Relaxed structures from a DFT study of C2H6 adsorbed on Si(100)-(2×1), with one OH and one H on each dimer, and every OH on the same side of the row

They can include metastable forms and reference structures, such as a clean host or a free molecule. Learned potentials proposed many of the starting structures, and made any amorphous part.

A slab (C2H30O4Si56), relaxed in r2SCAN+rVV10 with the first 32 atoms held:
92
Lattice="10.8715 0 0 0 10.8715 0 0 0 32" pbc="T T F"
H 0.806 0.806 5.006
H 6.239 0.804 5
H 1.912 1.912 5.006
H 7.35 1.914 5
H 3.524 3.524 5.006
H 8.957 3.522 5
H 4.63 4.63 5.006
H 10.068 4.632 5
H 0.804 6.239 5
H 6.242 6.242 5.006
H 7.348 7.348 5.006
H 1.914 7.35 5
H 3.522 8.957 5
H 8.959 8.959 5.006
H 4.632 10.068 5
H 10.066 10.066 5.006
Si 0 0 5.928
Si 5.436 0 5.928
Si 2.718 2.718 5.928
Si 8.154 2.718 5.928
Si 0 5.436 5.928
Si 5.436 5.436 5.928
Si 2.718 8.154 5.928
Si 8.154 8.154 5.928
Si 4.077 1.359 7.287
Si 9.513 1.359 7.287
Si 1.359 4.077 7.287
Si 6.795 4.077 7.287
Si 4.077 6.795 7.287
Si 9.513 6.795 7.287
Si 1.359 9.513 7.287
Si 6.795 9.513 7.287
Si 8.13 0.022 8.644
Si 5.457 2.694 8.643
Si 10.85 2.741 8.643
Si 8.176 5.417 8.644
Si 2.695 5.458 8.644
Si 0.02 8.132 8.644
Si 5.414 8.177 8.644
Si 2.742 10.85 8.644
Si 1.361 1.36 9.921
Si 4.074 4.073 9.921
Si 6.795 6.799 9.923
Si 9.507 9.51 9.923
Si 6.793 1.358 10.08
Si 9.515 4.08 10.078
Si 1.359 6.795 10.078
Si 4.08 9.515 10.081
Si 2.726 2.708 11.248
Si 5.448 5.421 11.232
Si 0.012 10.857 11.232
Si 8.157 8.148 11.254
Si 8.158 2.716 11.47
Si 0.005 5.434 11.479
Si 2.724 8.15 11.473
Si 5.441 10.867 11.485
Si 9.587 1.279 12.703
Si 4.014 1.423 12.738
Si 1.43 4.001 12.729
Si 6.735 4.142 12.724
Si 4.152 6.711 12.706
Si 9.45 6.86 12.734
Si 6.863 9.437 12.746
Si 1.296 9.575 12.724
Si 2.211 0.501 13.937
Si 0.49 2.204 13.939
Si 4.942 3.223 13.938
Si 3.222 4.929 13.944
Si 7.654 5.935 13.942
Si 5.925 7.631 13.95
Si 10.375 8.657 13.941
Si 8.664 10.372 13.948
H 2.551 0.132 15.343
H 5.321 2.868 15.338
H 8.015 5.563 15.344
H 10.744 8.296 15.344
O 10.815 2.567 15.472
O 2.713 5.33 15.479
O 5.366 7.967 15.481
O 8.181 10.797 15.483
H 8.73 0.583 15.924
H 3.264 5.967 15.946
H 5.328 0.236 15.977
H 0.479 3.187 15.976
H 5.8 8.678 15.963
C 5.02 0.005 17
H 4.259 10.096 16.954
H 3.63 1.661 17.18
H 5.895 10.474 17.518
C 4.49 1.244 17.708
H 5.249 2.026 17.764
H 4.173 1.013 18.727

A slab (C2H30O4Si56), relaxed in r2SCAN+rVV10 with the first 32 atoms held:
92
Lattice="10.8715 0 0 0 10.8715 0 0 0 32" pbc="T T F"
H 0.806 0.806 5.006
H 6.239 0.804 5
H 1.912 1.912 5.006
H 7.35 1.914 5
H 3.524 3.524 5.006
H 8.957 3.522 5
H 4.63 4.63 5.006
H 10.068 4.632 5
H 0.804 6.239 5
H 6.242 6.242 5.006
H 7.348 7.348 5.006
H 1.914 7.35 5
H 3.522 8.957 5
H 8.959 8.959 5.006
H 4.632 10.068 5
H 10.066 10.066 5.006
Si 0 0 5.928
Si 5.436 0 5.928
Si 2.718 2.718 5.928
Si 8.154 2.718 5.928
Si 0 5.436 5.928
Si 5.436 5.436 5.928
Si 2.718 8.154 5.928
Si 8.154 8.154 5.928
Si 4.077 1.359 7.287
Si 9.513 1.359 7.287
Si 1.359 4.077 7.287
Si 6.795 4.077 7.287
Si 4.077 6.795 7.287
Si 9.513 6.795 7.287
Si 1.359 9.513 7.287
Si 6.795 9.513 7.287
Si 8.132 0.024 8.643
Si 5.459 2.701 8.644
Si 10.848 2.739 8.644
Si 8.171 5.413 8.644
Si 2.696 5.46 8.644
Si 0.026 8.134 8.643
Si 5.412 8.176 8.644
Si 2.738 10.846 8.643
Si 1.353 1.352 9.92
Si 4.081 4.085 9.924
Si 6.785 6.789 9.925
Si 9.518 9.517 9.92
Si 6.797 1.363 10.077
Si 9.509 4.076 10.077
Si 1.366 6.801 10.08
Si 4.073 9.509 10.082
Si 2.736 2.697 11.222
Si 8.172 8.134 11.223
Si 5.431 5.437 11.267
Si 0.003 10.866 11.257
Si 8.156 2.716 11.482
Si 0.005 5.435 11.463
Si 2.725 8.15 11.495
Si 5.439 10.87 11.466
Si 9.579 1.288 12.745
Si 4.015 1.421 12.725
Si 1.435 3.99 12.678
Si 6.73 4.143 12.735
Si 9.453 6.856 12.722
Si 6.873 9.428 12.682
Si 1.295 9.58 12.742
Si 4.142 6.725 12.775
Si 2.216 0.513 13.941
Si 0.508 2.229 13.941
Si 4.934 3.216 13.941
Si 3.191 4.898 13.946
Si 7.662 5.936 13.939
Si 10.365 8.653 13.939
Si 8.635 10.347 13.935
Si 5.964 7.662 13.951
H 2.583 0.17 15.346
H 5.291 2.845 15.345
H 8.034 5.577 15.341
H 10.706 8.281 15.346
O 0.04 2.677 15.474
O 2.565 5.179 15.465
O 5.551 8.125 15.495
O 8.05 10.676 15.464
H 0.588 3.357 15.882
H 2.483 8.124 15.946
H 6.108 8.815 15.872
H 8.588 0.384 16.012
H 3.085 5.707 16.081
H 3.369 9.27 16.935
C 2.644 8.457 16.974
H 1.699 8.863 17.339
H 4.089 6.923 17.486
H 2.413 6.514 17.93
C 3.143 7.325 17.861
H 3.331 7.668 18.88

A slab (C2H30O4Si56), relaxed in r2SCAN+rVV10 with the first 32 atoms held:
92
Lattice="10.8715 0 0 0 10.8715 0 0 0 32" pbc="T T F"
H 0.806 0.806 5.006
H 6.239 0.804 5
H 1.912 1.912 5.006
H 7.35 1.914 5
H 3.524 3.524 5.006
H 8.957 3.522 5
H 4.63 4.63 5.006
H 10.068 4.632 5
H 0.804 6.239 5
H 6.242 6.242 5.006
H 7.348 7.348 5.006
H 1.914 7.35 5
H 3.522 8.957 5
H 8.959 8.959 5.006
H 4.632 10.068 5
H 10.066 10.066 5.006
Si 0 0 5.928
Si 5.436 0 5.928
Si 2.718 2.718 5.928
Si 8.154 2.718 5.928
Si 0 5.436 5.928
Si 5.436 5.436 5.928
Si 2.718 8.154 5.928
Si 8.154 8.154 5.928
Si 4.077 1.359 7.287
Si 9.513 1.359 7.287
Si 1.359 4.077 7.287
Si 6.795 4.077 7.287
Si 4.077 6.795 7.287
Si 9.513 6.795 7.287
Si 1.359 9.513 7.287
Si 6.795 9.513 7.287
Si 8.133 0.023 8.644
Si 5.458 2.699 8.644
Si 10.849 2.74 8.644
Si 8.173 5.414 8.644
Si 2.696 5.46 8.644
Si 0.025 8.133 8.643
Si 5.412 8.176 8.644
Si 2.739 10.848 8.643
Si 1.356 1.354 9.921
Si 4.078 4.081 9.923
Si 6.788 6.792 9.924
Si 9.515 9.514 9.921
Si 6.797 1.362 10.078
Si 9.512 4.077 10.078
Si 1.363 6.797 10.081
Si 4.075 9.51 10.08
Si 2.731 2.703 11.231
Si 8.167 8.139 11.232
Si 0.008 10.861 11.249
Si 5.438 5.431 11.255
Si 8.159 2.717 11.479
Si 0.006 5.433 11.472
Si 2.724 8.149 11.487
Si 5.44 10.869 11.469
Si 9.583 1.284 12.73
Si 4.017 1.423 12.722
Si 1.434 3.992 12.702
Si 6.732 4.142 12.734
Si 9.45 6.857 12.725
Si 6.869 9.431 12.7
Si 1.297 9.576 12.739
Si 4.145 6.719 12.75
Si 2.224 0.506 13.937
Si 0.504 2.213 13.944
Si 4.937 3.215 13.94
Si 3.207 4.909 13.95
Si 7.658 5.939 13.941
Si 5.948 7.655 13.949
Si 10.364 8.656 13.938
Si 8.642 10.357 13.938
H 2.603 0.154 15.338
H 5.297 2.843 15.343
H 8.027 5.576 15.343
H 10.702 8.289 15.346
O 10.87 2.618 15.478
O 2.642 5.233 15.481
O 5.473 8.086 15.485
O 8.091 10.718 15.47
H 0.55 3.258 15.941
H 2.59 8.363 15.939
H 6.024 8.745 15.92
H 8.626 0.463 15.979
H 3.072 5.943 15.969
H 1.544 7.373 16.959
C 2.327 8.133 16.975
H 0.993 9.824 17.231
H 3.215 7.704 17.448
C 1.865 9.379 17.716
H 2.647 10.139 17.743
H 1.589 9.147 18.747
